Relaxed structures from a DFT study of randomly placed Si atoms on Cr sites in Cr3Si (Pm-3n); 6.2 per 100 lattice sites, or 8% of the Cr sites

They can include metastable forms, forms that only their symmetry keeps from distorting, and reference structures, such as a clean host or a free molecule. Many lattices were held, and may come from another functional. Learned potentials proposed many of the starting structures, and made any amorphous part.

A periodic cell (132 Cr and 60 Si atoms), relaxed in PBEsol with the lattice free:
192
Lattice="0.0031 -8.9375 -8.9536 0.0019 -8.9413 8.9575 -13.4117 0.0037 0.0009" pbc="T T T"
Si -11.173 -11.151 -6.701
Si -6.703 -11.169 -6.709
Cr -12.296 -8.916 -6.745
Cr -10.047 -8.92 -6.742
Cr -7.812 -8.934 -6.723
Cr -5.571 -8.941 -6.716
Cr -3.352 -8.95 -6.719
Cr -1.122 -8.943 -6.722
Si -6.714 -6.722 -6.733
Si -11.165 -6.707 -6.579
Cr -13.402 -11.171 -5.611
Cr -8.943 -11.174 -5.597
Cr -4.469 -11.164 -5.601
Cr -8.909 -6.695 -5.588
Cr -4.443 -6.715 -5.616
Cr -0.02 -6.696 -5.59
Si -13.387 -13.391 -4.468
Si -8.943 -13.407 -4.463
Si -4.482 -13.39 -4.489
Cr -11.166 -12.302 -4.494
Cr -6.713 -12.288 -4.475
Cr -2.224 -12.28 -4.477
Cr -6.701 -10.053 -4.475
Cr -2.23 -10.068 -4.485
Si -8.917 -8.932 -4.506
Si -4.463 -8.928 -4.468
Si -0.013 -8.939 -4.509
Cr -6.701 -7.833 -4.484
Cr -2.223 -7.844 -4.495
Si -2.223 -5.587 -4.509
Cr -11.167 -10.056 -4.427
Cr -11.167 -7.843 -4.397
Cr -11.172 -5.562 -4.445
Si -6.773 -5.584 -4.377
Cr -13.384 -11.159 -3.363
Cr -8.954 -11.157 -3.361
Cr -4.464 -11.171 -3.356
Cr -13.381 -6.708 -3.371
Cr -8.954 -6.707 -3.355
Cr -4.484 -6.704 -3.348
Cr -3.349 -13.417 -2.26
Cr -1.116 -13.423 -2.25
Si -2.223 -6.692 -2.265
Cr -7.802 -4.467 -2.251
Si -6.707 -15.644 -2.23
Cr -12.303 -13.454 -2.212
Cr -10.027 -13.451 -2.212
Cr -7.806 -13.415 -2.244
Cr -5.589 -13.415 -2.242
Si -11.168 -11.289 -2.236
Si -6.709 -11.184 -2.237
Si -2.216 -11.18 -2.242
Si -12.318 -8.937 -2.242
Si -10.016 -8.939 -2.229
Cr -7.775 -8.949 -2.232
Cr -5.598 -8.943 -2.233
Cr -3.346 -8.939 -2.234
Cr -1.148 -8.936 -2.227
Si -6.714 -6.729 -2.185
Si -11.187 -6.606 -2.224
Cr -5.6 -4.477 -2.222
Cr -3.349 -4.474 -2.25
Cr -1.108 -4.46 -2.241
Cr -12.314 -4.433 -2.233
Si -10.054 -4.409 -2.229
Si -6.714 -2.241 -2.24
Si -2.24 -2.239 -2.238
Cr -4.466 -15.651 -1.124
Cr -13.366 -15.643 -1.099
Cr -8.974 -15.648 -1.107
Cr -13.388 -11.166 -1.12
Cr -8.946 -11.16 -1.114
Cr -4.467 -11.17 -1.142
Cr -8.97 -6.711 -1.087
Cr -4.452 -6.709 -1.123
Cr 0.001 -6.722 -1.107
Cr -8.945 -2.236 -1.111
Cr -4.473 -2.227 -1.119
Cr -0.009 -2.236 -1.115
Si -2.149 -7.822 -0.053
Si -11.17 -16.794 0.027
Cr -6.688 -16.769 -0.006
Cr -2.241 -16.777 -0.001
Si -11.164 -14.504 0.023
Cr -6.679 -14.534 -0.008
Cr -2.235 -14.533 -0.007
Si -8.891 -13.388 0.006
Si -4.429 -13.409 -0.041
Si -0.024 -13.393 0.002
Cr -11.165 -12.28 0.016
Cr -6.685 -12.285 0.015
Cr -2.23 -12.274 0.001
Cr -11.159 -10.067 -0.04
Cr -6.704 -10.062 0.005
Cr -2.242 -10.077 0.005
Si -13.386 -8.971 0.04
Si -4.477 -8.966 -0.004
Si -8.918 -8.939 0.036
Cr -11.164 -7.82 -0.041
Cr -6.707 -7.823 0.033
Cr -11.169 -5.565 0.002
Cr -6.69 -5.58 0.022
Cr -2.245 -5.554 -0.001
Si -8.918 -4.466 0.014
Si 0.001 -4.481 -0.003
Si -4.466 -4.441 -0.024
Cr -2.228 -3.351 0.001
Cr -11.18 -3.334 -0.004
Cr -6.705 -3.334 0.011
Cr -11.175 -1.144 0.013
Cr -6.7 -1.122 -0.003
Cr -2.246 -1.122 -0.001
Si -8.914 -0.022 -0.005
Si -4.473 0.001 0.002
Si -0.026 -0.022 -0.005
Cr -13.356 -15.644 1.118
Cr -8.975 -15.645 1.11
Cr -4.471 -15.63 1.097
Cr -13.406 -11.182 1.14
Cr -8.935 -11.173 1.128
Cr -4.471 -11.192 1.121
Cr -8.947 -6.701 1.129
Cr -0.001 -6.711 1.113
Si -4.568 -6.641 1.128
Cr -8.944 -2.229 1.139
Cr -4.472 -2.233 1.126
Cr 0 -2.239 1.123
Si -5.58 -13.359 2.144
Si -2.223 -15.67 2.205
Cr -12.289 -13.422 2.221
Cr -10.057 -13.422 2.214
Cr -1.118 -13.422 2.249
Si -11.169 -11.169 2.235
Si -2.243 -11.183 2.245
Si -6.717 -11.142 2.245
Cr -5.593 -8.917 2.244
Cr -1.119 -8.941 2.231
Si -11.191 -6.689 2.196
Si -2.219 -6.709 2.249
Cr -12.289 -4.463 2.235
Cr -10.061 -4.464 2.239
Cr -5.604 -4.476 2.231
Cr -3.354 -4.486 2.244
Cr -1.094 -4.47 2.242
Si -2.237 -2.252 2.238
Cr -7.831 -13.423 2.262
Cr -3.331 -13.429 2.252
Cr -3.353 -8.952 2.25
Cr -12.285 -8.938 2.265
Cr -10.057 -8.925 2.261
Cr -7.823 -8.93 2.254
Si -6.744 -6.693 2.287
Cr -7.838 -4.456 2.251
Cr -8.944 -11.157 3.351
Cr -4.478 -11.188 3.363
Cr -0.001 -11.174 3.353
Cr -8.968 -6.703 3.365
Cr -4.449 -6.705 3.377
Cr 0 -6.707 3.362
Si -11.182 -7.816 4.418
Si -13.382 -13.386 4.481
Si -8.961 -13.378 4.459
Si -4.468 -13.39 4.498
Cr -11.175 -12.256 4.486
Cr -6.701 -12.26 4.468
Cr -2.233 -12.274 4.484
Cr -11.181 -10.058 4.47
Cr -2.241 -10.066 4.485
Cr -6.701 -10.05 4.49
Si -8.932 -8.951 4.496
Si -0.021 -8.951 4.483
Si -4.474 -8.944 4.475
Cr -2.242 -7.855 4.489
Cr -6.709 -7.817 4.487
Cr -11.174 -5.556 4.453
Cr -6.705 -5.578 4.493
Si -2.233 -5.595 4.489
Cr -8.951 -11.168 5.61
Cr -4.474 -11.171 5.62
Cr -0.004 -11.166 5.607
Cr -8.93 -6.706 5.588
Cr -4.461 -6.701 5.595
Cr -0.019 -6.709 5.582
Si -11.181 -6.704 6.625
Si -11.194 -11.117 6.718
Cr -12.315 -8.909 6.734
Cr -10.039 -8.909 6.739
Cr -7.8 -8.932 6.72
Cr -5.585 -8.942 6.717
Cr -3.366 -8.942 6.715
Cr -1.134 -8.938 6.722
Si -2.222 -6.727 6.737

A periodic cell (132 Cr and 60 Si atoms), relaxed in PBEsol with the lattice free:
192
Lattice="4.4766 -8.9339 4.4714 13.4279 4.4659 -0.0002 -0.0006 4.4672 13.4155" pbc="T T T"
Cr 8.953 2.224 1.109
Cr 13.421 2.234 1.114
Si 6.724 -2.257 2.218
Si 2.238 -2.23 2.243
Cr 1.146 -0.002 2.24
Cr 3.338 -0.001 2.239
Cr 10.069 -0.007 2.241
Cr 12.32 -0.01 2.241
Cr 14.578 -0.004 2.232
Si 6.714 2.234 2.234
Si 12.306 4.477 2.208
Cr 5.595 -0.009 2.261
Cr 7.816 -0.006 2.252
Si 11.17 2.223 2.266
Cr 4.49 -2.22 3.34
Cr 13.435 -2.24 3.345
Cr 4.48 2.223 3.347
Cr 13.427 2.238 3.321
Cr 8.948 -2.214 3.363
Cr 8.938 2.235 3.35
Si 13.449 -0.014 4.445
Si 13.424 4.477 4.448
Cr 6.724 -7.81 4.476
Cr 6.721 -5.569 4.483
Cr 11.191 -5.577 4.48
Si 4.474 -4.456 4.473
Si 8.959 -4.454 4.475
Si 13.445 -4.473 4.466
Cr 2.225 -3.366 4.478
Cr 6.712 -3.38 4.473
Cr 11.211 -3.389 4.477
Cr 15.685 -3.357 4.478
Cr 2.217 -1.124 4.493
Si 6.716 -1.116 4.463
Si 11.184 -1.121 4.466
Cr 15.683 -1.121 4.464
Si 4.443 0.011 4.477
Si 8.957 0.046 4.477
Cr 2.229 1.126 4.487
Cr 6.697 1.139 4.472
Cr 11.223 1.128 4.499
Cr 6.716 3.34 4.473
Cr 11.202 3.346 4.481
Si 8.958 4.469 4.473
Cr 4.475 -6.698 5.587
Cr 8.95 -6.695 5.601
Cr 4.51 -2.229 5.567
Cr 8.969 -2.216 5.568
Cr 13.43 -2.239 5.584
Cr 4.476 2.223 5.598
Cr 8.912 2.246 5.584
Si 13.428 2.218 5.559
Si 6.711 -6.701 6.711
Cr 3.388 -4.458 6.717
Cr 5.613 -4.465 6.698
Cr 7.853 -4.467 6.719
Cr 10.078 -4.461 6.72
Cr 12.333 -4.471 6.711
Cr 14.521 -4.468 6.715
Si 2.334 -2.226 6.703
Si 6.714 -2.246 6.702
Si 11.231 -2.24 6.708
Si 15.642 -2.199 6.703
Cr 1.111 -0.023 6.696
Cr 3.368 0.006 6.72
Cr 5.58 -0.004 6.7
Cr 7.822 -0.007 6.705
Cr 10.064 -0.031 6.705
Cr 14.555 0.032 6.701
Cr 12.326 0.069 6.717
Si 2.246 2.236 6.733
Si 6.699 2.222 6.71
Si 11.067 2.232 6.697
Cr 12.289 4.434 6.712
Cr 7.823 4.465 6.707
Cr 10.036 4.48 6.707
Cr 4.47 -6.697 7.797
Cr 4.505 -2.233 7.831
Si 8.969 -2.225 7.825
Cr 13.434 -2.238 7.835
Cr 4.471 2.219 7.822
Cr 8.918 2.24 7.837
Cr 13.414 6.713 7.844
Si 13.327 2.282 7.851
Cr 6.722 -5.595 8.942
Si 4.535 -4.468 8.927
Cr 11.186 -3.361 8.947
Cr 6.747 -3.345 8.934
Cr 15.661 -3.318 8.932
Cr 2.212 -1.11 8.924
Cr 6.736 -1.092 8.926
Cr 11.173 -1.115 8.931
Cr 15.674 -1.119 8.946
Si 4.474 -0.013 8.945
Cr 2.241 1.103 8.934
Cr 6.704 1.132 8.947
Cr 11.196 1.118 8.931
Cr 6.711 3.34 8.944
Cr 11.203 3.366 8.919
Si 4.502 4.454 8.934
Si 8.943 4.468 8.949
Cr 11.178 5.583 8.933
Si 8.96 -4.488 8.962
Si 8.956 0.021 8.953
Si 13.415 -0.033 8.961
Si 15.758 1.115 9.003
Cr 2.246 3.329 8.963
Si 13.426 4.505 8.96
Si 4.48 -6.691 10.062
Cr 4.453 -2.238 10.067
Cr 8.958 -2.234 10.076
Cr 13.419 -2.237 10.074
Cr 4.47 2.234 10.06
Cr 8.933 2.24 10.06
Cr 13.438 2.224 10.09
Cr 13.428 6.702 10.055
Si 6.71 -2.214 11.131
Cr 5.614 -4.465 11.191
Cr 7.846 -4.462 11.17
Cr 10.09 -4.468 11.177
Si 11.179 -2.222 11.178
Si 15.654 -2.238 11.186
Cr 3.366 -0.009 11.179
Cr 5.589 -0.002 11.177
Cr 7.822 0.008 11.171
Cr 10.065 0.015 11.185
Cr 12.291 0.012 11.191
Cr 14.542 0.005 11.162
Cr 16.776 -0.007 11.156
Si 2.212 2.199 11.179
Si 6.701 2.236 11.188
Si 15.667 2.245 11.209
Si 11.186 2.266 11.152
Cr 5.609 4.468 11.177
Cr 7.813 4.471 11.178
Cr 10.056 4.473 11.176
Cr 12.311 4.476 11.176
Cr 14.548 4.459 11.18
Si 11.189 6.716 11.164
Si 3.356 4.416 11.267
Cr 4.496 -2.24 12.305
Cr 8.93 -2.238 12.277
Cr 13.424 -2.237 12.298
Cr 4.468 2.233 12.305
Cr 8.94 2.228 12.286
Cr 13.421 2.226 12.289
Cr 8.954 6.689 12.291
Cr 13.415 6.681 12.288
Si 6.677 -3.355 13.329
Si 4.454 -4.485 13.403
Cr 11.189 -3.335 13.412
Cr 6.711 -1.108 13.415
Cr 11.187 -1.14 13.414
Cr 15.665 -1.118 13.409
Si 4.479 -0.011 13.415
Si 8.935 -0.031 13.413
Si 13.436 -0.016 13.404
Cr 2.242 1.107 13.427
Cr 6.711 1.101 13.411
Si 11.185 1.114 13.396
Cr 15.664 1.118 13.422
Cr 2.252 3.34 13.401
Cr 11.193 3.347 13.409
Cr 15.67 3.348 13.424
Cr 6.707 3.351 13.419
Si 8.941 4.44 13.42
Si 13.437 4.439 13.42
Si 0.04 4.459 13.393
Cr 6.715 5.586 13.418
Si 11.192 5.581 13.416
Cr 11.203 7.836 13.426
Si 4.503 4.468 13.46
Cr 4.485 -2.245 14.541
Cr 13.417 -2.239 14.529
Cr 4.471 2.225 14.531
Cr 8.945 2.225 14.521
Cr 13.441 2.224 14.539
Cr 8.954 -2.232 14.554
Cr 5.574 -4.465 15.628
Cr 10.064 0.01 15.646
Cr 12.323 0.006 15.642
Cr 14.546 -0.005 15.641
Si 11.186 2.238 15.642
Si 6.704 -2.209 15.665
Si 11.184 -2.225 15.658
Cr 3.361 0.004 15.652
Cr 5.58 0.003 15.655
Cr 7.846 0.004 15.657
Cr 16.785 -0.005 15.651
Si 15.677 2.223 15.657
Cr 4.478 -2.231 16.775
Cr 8.951 -2.244 16.788

A periodic cell (132 Cr and 60 Si atoms), relaxed in PBEsol with the lattice free:
192
Lattice="-0.0009 -8.9415 -8.9324 -0.0014 -8.9641 8.9549 -13.4056 -4.4782 0.006" pbc="T T T"
Si -13.398 -13.421 -8.912
Cr -8.946 -11.177 -7.79
Cr -4.469 -11.18 -7.841
Cr -12.281 -13.442 -6.678
Cr -10.056 -13.418 -6.679
Cr -7.835 -13.426 -6.687
Si -11.179 -11.185 -6.693
Si -6.721 -11.191 -6.714
Si -2.239 -11.17 -6.718
Cr -3.346 -8.967 -6.695
Cr -5.606 -8.936 -6.693
Cr -1.105 -8.932 -6.695
Si -13.345 -15.561 -5.573
Cr -8.945 -11.186 -5.576
Si -4.482 -11.218 -5.584
Cr 0 -6.697 -5.574
Cr -11.183 -14.517 -4.46
Cr -6.71 -14.546 -4.455
Si -4.45 -13.465 -4.462
Si -8.94 -13.419 -4.45
Cr -6.704 -12.308 -4.45
Cr -2.259 -12.324 -4.454
Cr -11.175 -10.061 -4.458
Cr -6.706 -10.072 -4.478
Cr -2.237 -10.069 -4.474
Si -4.498 -8.984 -4.456
Cr -6.703 -7.811 -4.466
Cr -2.223 -5.568 -4.46
Si -13.393 -17.905 -4.422
Cr -11.172 -16.764 -4.446
Cr -11.172 -12.287 -4.45
Si -8.933 -8.949 -4.45
Si -0.027 -8.902 -4.432
Cr -2.265 -7.806 -4.446
Cr -8.944 -15.678 -3.357
Cr -4.467 -15.671 -3.346
Cr -13.398 -11.167 -3.339
Cr -8.95 -11.185 -3.331
Cr -4.482 -11.215 -3.326
Cr -0.008 -11.192 -3.337
Cr -8.935 -6.712 -3.345
Cr -4.454 -6.707 -3.328
Si -7.789 -17.856 -2.307
Si -10.089 -17.832 -2.315
Si -3.357 -8.886 -2.302
Cr -12.314 -17.916 -2.204
Si -2.242 -15.666 -2.204
Si -11.214 -15.614 -2.223
Si -6.691 -15.637 -2.225
Cr -12.301 -13.411 -2.222
Cr -10.044 -13.416 -2.216
Cr -7.856 -13.42 -2.224
Si -5.592 -13.394 -2.234
Cr -3.339 -13.449 -2.22
Cr -1.123 -13.433 -2.208
Si -11.172 -11.185 -2.216
Si -6.727 -11.167 -2.231
Si -2.232 -11.22 -2.236
Cr -5.617 -8.956 -2.221
Cr -12.279 -8.943 -2.234
Cr -10.062 -8.943 -2.231
Cr -7.82 -8.945 -2.231
Cr -1.096 -8.944 -2.208
Si -11.173 -6.707 -2.229
Si -6.69 -6.713 -2.228
Si -2.203 -6.672 -2.225
Cr -5.586 -4.479 -2.217
Cr -3.335 -4.462 -2.226
Cr -1.107 -4.456 -2.229
Cr -8.947 -15.729 -1.115
Cr -4.471 -15.673 -1.091
Cr -0.009 -15.666 -1.079
Cr -13.401 -11.182 -1.107
Cr -8.936 -11.194 -1.098
Cr -4.493 -11.216 -1.116
Cr -0.014 -11.184 -1.106
Cr -13.401 -6.705 -1.114
Cr -8.935 -6.729 -1.126
Cr -4.452 -6.719 -1.139
Cr -11.161 -21.279 0.031
Cr -11.176 -19.035 0.034
Cr -6.715 -19.035 0.024
Si -4.487 -17.897 0.041
Cr -11.162 -16.785 -0.005
Cr -6.732 -16.799 -0.018
Cr -2.238 -16.802 0.021
Cr -6.713 -14.551 0.002
Cr -2.24 -14.554 0.028
Cr -11.165 -14.545 0.018
Si -13.376 -13.401 0.025
Si -8.934 -13.444 0.017
Si -4.481 -13.434 0.007
Si -0.002 -13.418 0.024
Cr -11.159 -12.305 0.016
Cr -6.712 -12.31 0.008
Cr -2.247 -12.328 0.021
Cr -11.168 -10.078 0.011
Cr -6.709 -10.087 0.012
Si -8.932 -8.966 -0.009
Si -4.49 -8.985 0.002
Si -13.384 -8.95 -0.014
Cr -11.162 -7.84 -0.002
Cr -6.693 -7.837 0.014
Cr -2.243 -7.828 -0.01
Cr -11.176 -5.607 0.003
Cr -6.683 -5.612 0.008
Cr -2.243 -5.589 0.023
Si -8.934 -4.551 0.049
Si -4.459 -4.459 -0.007
Cr -6.716 -3.374 0.008
Cr -2.222 -3.343 0.01
Cr -2.233 -1.096 -0.003
Si -8.948 -17.903 0.149
Si -2.173 -10.079 0.11
Cr -13.405 -15.658 1.148
Cr -8.953 -15.66 1.149
Cr -4.474 -15.656 1.121
Cr -0.009 -15.666 1.134
Cr -13.402 -11.174 1.13
Cr -8.936 -11.19 1.14
Cr -8.925 -6.749 1.112
Si -4.472 -6.721 1.121
Cr -0.001 -2.251 1.094
Cr -4.451 -11.217 1.156
Si -11.172 -15.677 2.25
Si -6.741 -15.676 2.218
Si -3.354 -13.353 2.216
Si -6.69 -11.195 2.247
Cr -10.069 -8.962 2.207
Cr -7.811 -8.962 2.206
Cr -5.599 -8.953 2.241
Cr -1.087 -8.963 2.237
Si -11.142 -6.722 2.218
Si -1.117 -4.576 2.186
Cr -5.59 -4.493 2.233
Cr -3.362 -4.472 2.243
Cr -12.299 -17.908 2.269
Cr -10.078 -17.908 2.295
Cr -7.829 -17.913 2.293
Si -2.228 -15.689 2.251
Cr -5.623 -13.45 2.266
Cr -12.26 -13.432 2.265
Cr -10.054 -13.427 2.26
Cr -7.829 -13.423 2.268
Cr -1.099 -13.442 2.26
Si -11.176 -11.184 2.261
Si -2.205 -11.186 2.302
Cr -3.353 -8.957 2.254
Cr -12.268 -8.937 2.252
Si -2.243 -6.768 2.261
Si -6.711 -6.719 2.266
Cr -8.938 -6.697 3.341
Si -4.536 -15.76 3.371
Cr -13.391 -15.666 3.393
Cr -8.942 -15.662 3.387
Cr -8.932 -11.202 3.36
Cr -4.469 -11.197 3.389
Cr -4.471 -6.738 3.378
Cr -0.001 -6.724 3.378
Si -8.949 -8.939 4.332
Cr -11.17 -16.787 4.494
Cr -11.166 -14.554 4.492
Cr -6.701 -14.549 4.489
Si -13.4 -13.432 4.491
Si -8.931 -13.408 4.516
Si -4.481 -13.426 4.52
Si -0.003 -13.423 4.488
Cr -11.163 -12.327 4.492
Cr -6.705 -12.308 4.483
Cr -2.235 -12.303 4.497
Cr -11.169 -10.091 4.498
Cr -6.708 -10.082 4.494
Cr -2.234 -10.06 4.506
Si -4.476 -8.962 4.478
Cr -2.232 -7.859 4.501
Cr -6.716 -7.849 4.492
Cr -2.218 -5.633 4.471
Cr -13.403 -15.672 5.612
Cr -4.453 -11.19 5.609
Cr -8.932 -11.088 5.636
Cr -0.01 -6.722 5.606
Cr -12.305 -13.445 6.734
Cr -10.058 -13.444 6.738
Cr -7.82 -13.443 6.74
Si -11.203 -11.219 6.718
Si -6.665 -11.221 6.712
Si -2.228 -11.192 6.734
Cr -5.543 -8.969 6.726
Cr -3.353 -8.962 6.728
Cr -1.108 -8.96 6.728
Si -8.942 -11.405 7.865
Cr -4.463 -11.191 7.851
